Relaxed crystal structures

Bi4SbS7 (Cm), relaxed in r2SCAN+rVV10:
{"group": "Cm", "cell": {"a": 13.025, "b": 4.12, "c": 11.749, "beta": 104.81}, "sites": [["Bi", "2a", 0, 0, 0], ["Bi", "2a", 0.1114, 0, 0.4412], ["Bi", "2a", 0.3122, 0, 0.1821], ["Bi", "2a", 0.6869, 0, 0.8253], ["Sb", "2a", 0.8709, 0, 0.5625], ["S", "2a", 0.0463, 0, 0.7834], ["S", "2a", 0.2692, 0, 0.645], ["S", "2a", 0.344, 0, 0.9601], ["S", "2a", 0.4949, 0, 0.5039], ["S", "2a", 0.6564, 0, 0.0486], ["S", "2a", 0.7351, 0, 0.3633], ["S", "2a", 0.9538, 0, 0.2198]]}

BaZnBiSb (I4/mmm), relaxed in r2SCAN+rVV10:
{"group": "I4/mmm", "cell": {"a": 4.555, "c": 23.717}, "sites": [["Ba", "4e", 0, 0, 0.1216], ["Zn", "4d", 0, 0.5, 0.25], ["Bi", "4c", 0, 0.5, 0], ["Sb", "4e", 0, 0, 0.3158]]}

Hf3Bi2Sb (Cmcm), relaxed in r2SCAN+rVV10:
{"group": "Cmcm", "cell": {"a": 3.755, "b": 10.626, "c": 14.246}, "sites": [["Hf", "4c", 0, 0.1075, 0.25], ["Hf", "8f", 0, 0.427, 0.1127], ["Bi", "8f", 0, 0.1417, 0.05], ["Sb", "4c", 0, 0.8217, 0.25]]}
